Relaxed structures from a DFT study of SiCl4 adsorbed on amorphous SiO2 with 4.1 OH per nm²

They can include metastable forms and reference structures, such as a clean host or a free molecule. Learned potentials proposed many of the starting structures, and made any amorphous part.

A slab (Cl4H12O60Si30), relaxed in r2SCAN+rVV10 with the first 34 atoms held:
106
Lattice="12.0481 0 0 -0.1842 12.0409 0 0 0 32" pbc="T T F"
H 6.495 8.504 5
H 1.397 2.37 5.221
H 5.891 4.253 5.189
H 11.44 11.547 5.236
O 0.269 11.591 5.618
O 0.771 2.226 5.933
O 8.161 3.645 6.092
H 10.633 4.226 6.212
Si 6.606 3.958 6.436
Si 6.571 8.685 6.449
Si 0.771 0.764 6.654
O 7.192 10.182 6.744
H 2.94 4.14 6.884
Si 9.444 3.98 7.027
O 5.941 2.668 7.147
O 7.549 7.546 7.092
O 5.076 8.57 7.086
O 2.237 0.405 7.21
O 6.488 5.182 7.481
O 9.145 0.083 7.704
O 11.695 0.874 7.784
O 9.067 5.368 7.81
O 3.884 10.753 7.875
O 9.703 2.679 7.951
Si 7.654 6.183 7.968
Si 7.948 10.878 8
Si 3.326 0.06 8.346
Si 10.2 1.178 8.301
Si 4.285 9.267 8.312
O 8.806 9.659 8.647
O 2.967 8.441 8.835
O 6.863 11.426 9.101
O 5.329 9.28 9.562
O 2.308 11.819 9.685
Si 3.013 4.291 8.329
O 3.003 5.887 8.464
O 4.471 1.165 8.661
Si 5.366 2.516 8.67
O 4.383 3.748 8.989
O 1.804 3.579 9.144
O 7.32 6.418 9.536
Si 2.846 7.021 9.571
O 6.528 2.627 9.811
O 10.354 1.092 9.902
Si 9.195 9.47 10.215
O 1.397 6.801 10.271
O 10.683 9.989 10.493
O 11.731 3.272 10.553
O 4.129 7.028 10.577
Si 1.298 3.307 10.662
O 8.997 7.957 10.717
Si 7.107 11.49 10.705
O 9.047 3.18 10.773
Si 10.454 2.358 10.916
Si 4.957 8.4 10.911
O 7.97 0.861 11.024
Si 7.615 2.433 11.006
Si 7.652 7.079 10.967
Si 2.01 0.282 11.141
O 8.178 10.359 11.105
O 1.953 1.916 11.217
O 0.331 11.786 11.365
O 6.403 7.994 11.491
O 1.691 4.581 11.619
Si 1.171 6.125 11.732
O 5.865 11.331 11.729
O 3.966 9.259 11.848
Si 11.435 10.566 11.8
O 7.932 6.044 12.17
O 11.71 6.141 12.342
O 0.249 9.311 12.341
O 2.758 11.622 12.271
O 10.724 1.82 12.407
O 7.146 2.751 12.521
O 1.965 7.166 12.71
O 10.376 11.202 12.876
Si 3.366 10.276 12.958
Si 1.176 8.449 13.36
Si 5.947 11.283 13.382
Si 10.302 0.678 13.463
Cl 4.458 4.376 13.543
H 8.001 10.402 13.485
Si 8.235 6.451 13.73
O 8.739 0.896 13.788
Si 11.194 6.602 13.835
O 9.7 7.179 13.752
Si 7.397 1.839 13.87
O 2.283 9.492 13.886
O 7.123 10.261 13.86
O 4.567 10.681 13.94
O 6.22 0.735 13.957
H 7.009 8.318 14.135
O 7.104 7.384 14.373
O 0.141 7.767 14.411
Cl 1.624 3.029 14.633
O 8.357 5.101 14.629
O 11.244 0.93 14.755
O 11.118 5.318 14.834
H 11.865 4.714 14.918
H 9.268 4.925 14.922
H 7.579 3.688 15.059
O 7.366 2.741 15.183
Si 3.288 4.09 15.16
H 11.16 0.357 15.518
Cl 2.672 5.875 15.892
Cl 4.281 3.06 16.573

A slab (Cl4H12O60Si30), relaxed in r2SCAN+rVV10 with the first 34 atoms held:
106
Lattice="12.0481 0 0 -0.1842 12.0409 0 0 0 32" pbc="T T F"
H 6.495 8.504 5
H 1.397 2.37 5.221
H 5.891 4.253 5.189
H 11.44 11.547 5.236
O 0.269 11.591 5.618
O 0.771 2.226 5.933
O 8.161 3.645 6.092
H 10.633 4.226 6.212
Si 6.606 3.958 6.436
Si 6.571 8.685 6.449
Si 0.771 0.764 6.654
O 7.192 10.182 6.744
H 2.94 4.14 6.884
Si 9.444 3.98 7.027
O 5.941 2.668 7.147
O 7.549 7.546 7.092
O 5.076 8.57 7.086
O 2.237 0.405 7.21
O 6.488 5.182 7.481
O 9.145 0.083 7.704
O 11.695 0.874 7.784
O 9.067 5.368 7.81
O 3.884 10.753 7.875
O 9.703 2.679 7.951
Si 7.654 6.183 7.968
Si 7.948 10.878 8
Si 3.326 0.06 8.346
Si 10.2 1.178 8.301
Si 4.285 9.267 8.312
O 8.806 9.659 8.647
O 2.967 8.441 8.835
O 6.863 11.426 9.101
O 5.329 9.28 9.562
O 2.308 11.819 9.685
Si 3.011 4.293 8.331
O 3.006 5.889 8.467
O 4.473 1.163 8.66
Si 5.366 2.515 8.669
O 4.38 3.744 8.99
O 1.799 3.591 9.151
O 7.32 6.418 9.537
Si 2.847 7.022 9.575
O 6.531 2.629 9.808
O 10.353 1.09 9.902
Si 9.197 9.47 10.214
O 1.4 6.799 10.278
O 10.689 9.984 10.486
O 11.731 3.266 10.568
O 4.129 7.032 10.582
Si 1.298 3.311 10.669
O 8.997 7.958 10.717
Si 7.109 11.491 10.705
O 9.051 3.176 10.779
Si 10.455 2.349 10.927
Si 4.957 8.405 10.913
O 7.966 0.863 11.03
Si 7.615 2.436 11.004
Si 7.65 7.082 10.966
Si 2.013 0.286 11.14
O 8.183 10.362 11.103
O 1.96 1.919 11.213
O 0.335 11.79 11.361
O 6.403 7.999 11.491
O 1.688 4.582 11.634
Si 1.173 6.129 11.743
O 5.868 11.331 11.73
Si 11.441 10.566 11.791
O 3.968 9.266 11.85
O 7.924 6.049 12.174
O 0.262 9.314 12.33
O 2.763 11.629 12.271
O 10.718 1.803 12.418
O 11.711 6.154 12.351
O 7.141 2.763 12.517
O 1.968 7.171 12.718
O 10.377 11.197 12.86
Si 3.371 10.284 12.959
Si 1.183 8.461 13.361
Si 5.949 11.293 13.383
Si 10.292 0.652 13.472
H 8.013 10.428 13.525
Cl 4.46 4.379 13.593
Si 8.231 6.472 13.728
O 9.698 7.189 13.743
O 8.736 0.917 13.798
Si 11.196 6.626 13.839
Si 7.392 1.853 13.866
O 2.29 9.501 13.887
O 7.126 10.277 13.872
O 4.571 10.69 13.942
O 6.215 0.749 13.952
H 7.022 8.352 14.135
O 7.106 7.414 14.367
O 0.145 7.786 14.414
Cl 1.736 2.718 14.538
O 8.348 5.126 14.639
O 11.202 0.717 14.807
O 11.131 5.351 14.858
H 7.571 3.709 15.046
H 9.246 4.972 14.973
Si 3.253 3.93 15.142
O 7.373 2.759 15.178
H 11.958 4.965 15.166
H 10.966 1.337 15.498
Cl 2.406 5.64 15.855
Cl 4.288 3.024 16.607

A slab (Cl4H12O60Si30), relaxed in r2SCAN+rVV10 with the first 34 atoms held:
106
Lattice="12.0481 0 0 -0.1842 12.0409 0 0 0 32" pbc="T T F"
H 6.495 8.504 5
H 1.397 2.37 5.221
H 5.891 4.253 5.189
H 11.44 11.547 5.236
O 0.269 11.591 5.618
O 0.771 2.226 5.933
O 8.161 3.645 6.092
H 10.633 4.226 6.212
Si 6.606 3.958 6.436
Si 6.571 8.685 6.449
Si 0.771 0.764 6.654
O 7.192 10.182 6.744
H 2.94 4.14 6.884
Si 9.444 3.98 7.027
O 5.941 2.668 7.147
O 7.549 7.546 7.092
O 5.076 8.57 7.086
O 2.237 0.405 7.21
O 6.488 5.182 7.481
O 9.145 0.083 7.704
O 11.695 0.874 7.784
O 9.067 5.368 7.81
O 3.884 10.753 7.875
O 9.703 2.679 7.951
Si 7.654 6.183 7.968
Si 7.948 10.878 8
Si 3.326 0.06 8.346
Si 10.2 1.178 8.301
Si 4.285 9.267 8.312
O 8.806 9.659 8.647
O 2.967 8.441 8.835
O 6.863 11.426 9.101
O 5.329 9.28 9.562
O 2.308 11.819 9.685
Si 3.011 4.292 8.33
O 3.006 5.887 8.464
O 4.472 1.164 8.66
Si 5.366 2.515 8.669
O 4.381 3.745 8.99
O 1.801 3.584 9.148
O 7.319 6.418 9.536
Si 2.847 7.021 9.571
O 6.53 2.629 9.808
O 10.349 1.088 9.902
Si 9.197 9.471 10.214
O 1.398 6.8 10.269
O 10.686 9.988 10.489
O 11.73 3.261 10.562
O 4.129 7.029 10.578
Si 1.298 3.307 10.665
O 8.996 7.959 10.717
Si 7.106 11.489 10.705
O 9.048 3.175 10.779
Si 10.452 2.348 10.924
Si 4.956 8.402 10.911
O 7.962 0.862 11.034
Si 7.612 2.436 11.005
Si 7.65 7.082 10.966
Si 2.012 0.284 11.141
O 8.182 10.363 11.104
O 1.96 1.918 11.217
O 0.333 11.79 11.359
O 6.402 7.997 11.491
O 1.685 4.582 11.623
Si 1.168 6.128 11.732
O 5.864 11.324 11.728
O 3.964 9.26 11.848
Si 11.438 10.569 11.795
O 7.927 6.047 12.17
O 11.704 6.148 12.336
O 0.254 9.316 12.336
O 2.758 11.622 12.272
O 10.715 1.806 12.416
O 7.135 2.764 12.517
O 1.96 7.167 12.71
O 10.379 11.207 12.866
Si 3.365 10.276 12.959
Si 1.174 8.453 13.36
Si 5.944 11.286 13.381
Si 10.287 0.662 13.477
H 8.01 10.425 13.53
Cl 4.439 4.379 13.576
Si 8.227 6.461 13.728
O 8.731 0.921 13.803
Si 11.189 6.61 13.828
O 9.693 7.183 13.75
O 6.209 0.743 13.946
Si 7.381 1.852 13.866
O 2.285 9.49 13.887
O 7.122 10.272 13.871
O 4.567 10.681 13.94
H 7.012 8.334 14.139
O 7.097 7.396 14.368
O 0.136 7.77 14.407
Cl 1.603 2.992 14.616
O 8.345 5.112 14.633
O 11.194 0.766 14.812
O 11.118 5.32 14.825
H 11.892 4.753 14.922
H 9.255 4.939 14.925
H 7.555 3.704 15.055
O 7.352 2.754 15.18
Si 3.253 4.066 15.174
H 10.844 1.243 15.566
Cl 2.601 5.838 15.91
Cl 4.237 3.04 16.594

A slab (Cl4H12O60Si30), relaxed in r2SCAN+rVV10 with the first 34 atoms held:
106
Lattice="12.0481 0 0 -0.1842 12.0409 0 0 0 32" pbc="T T F"
H 6.495 8.504 5
H 1.397 2.37 5.221
H 5.891 4.253 5.189
H 11.44 11.547 5.236
O 0.269 11.591 5.618
O 0.771 2.226 5.933
O 8.161 3.645 6.092
H 10.633 4.226 6.212
Si 6.606 3.958 6.436
Si 6.571 8.685 6.449
Si 0.771 0.764 6.654
O 7.192 10.182 6.744
H 2.94 4.14 6.884
Si 9.444 3.98 7.027
O 5.941 2.668 7.147
O 7.549 7.546 7.092
O 5.076 8.57 7.086
O 2.237 0.405 7.21
O 6.488 5.182 7.481
O 9.145 0.083 7.704
O 11.695 0.874 7.784
O 9.067 5.368 7.81
O 3.884 10.753 7.875
O 9.703 2.679 7.951
Si 7.654 6.183 7.968
Si 7.948 10.878 8
Si 3.326 0.06 8.346
Si 10.2 1.178 8.301
Si 4.285 9.267 8.312
O 8.806 9.659 8.647
O 2.967 8.441 8.835
O 6.863 11.426 9.101
O 5.329 9.28 9.562
O 2.308 11.819 9.685
Si 3.013 4.294 8.33
O 3 5.889 8.466
O 4.471 1.166 8.661
Si 5.366 2.517 8.67
O 4.385 3.75 8.987
O 1.807 3.583 9.15
O 7.321 6.417 9.537
Si 2.845 7.022 9.575
O 6.528 2.629 9.813
O 10.356 1.093 9.901
Si 9.198 9.471 10.214
O 1.402 6.798 10.287
O 10.686 9.991 10.491
O 11.731 3.277 10.55
O 4.131 7.03 10.577
Si 1.299 3.31 10.666
O 8.999 7.958 10.715
Si 7.111 11.491 10.704
O 9.049 3.181 10.771
Si 10.456 2.36 10.913
Si 4.959 8.402 10.911
O 7.974 0.862 11.019
Si 7.617 2.433 11.005
Si 7.653 7.083 10.966
Si 2.015 0.285 11.141
O 8.183 10.361 11.104
O 1.951 1.918 11.22
O 0.34 11.781 11.367
O 6.405 7.998 11.49
O 1.692 4.576 11.633
Si 1.175 6.121 11.75
O 5.872 11.332 11.732
O 3.968 9.26 11.85
Si 11.444 10.56 11.797
O 7.928 6.053 12.176
O 0.257 9.3 12.328
O 2.773 11.632 12.266
O 10.729 1.818 12.401
O 11.716 6.144 12.365
O 7.155 2.745 12.524
O 1.972 7.163 12.725
O 10.394 11.196 12.882
Si 3.374 10.285 12.954
Cl 4.804 5.007 13.45
Si 1.185 8.455 13.361
Si 5.957 11.284 13.385
Si 10.323 0.676 13.461
H 8.016 10.42 13.512
Si 8.231 6.475 13.732
O 9.695 7.204 13.737
O 8.757 0.879 13.783
Si 11.189 6.631 13.845
Si 7.422 1.831 13.869
O 2.281 9.512 13.879
O 7.132 10.26 13.863
O 4.575 10.682 13.94
O 6.239 0.733 13.964
H 7.027 8.357 14.14
O 7.109 7.42 14.375
O 0.146 7.788 14.418
O 8.348 5.131 14.643
O 11.268 0.94 14.748
O 11.094 5.374 14.878
H 7.601 3.689 15.048
Cl 2.1 4.012 15.014
H 9.253 4.965 14.958
H 11.899 4.909 15.129
O 7.419 2.737 15.178
Si 3.842 5.073 15.221
H 11.2 0.361 15.508
Cl 3.425 6.976 15.749
Cl 4.932 4.202 16.669
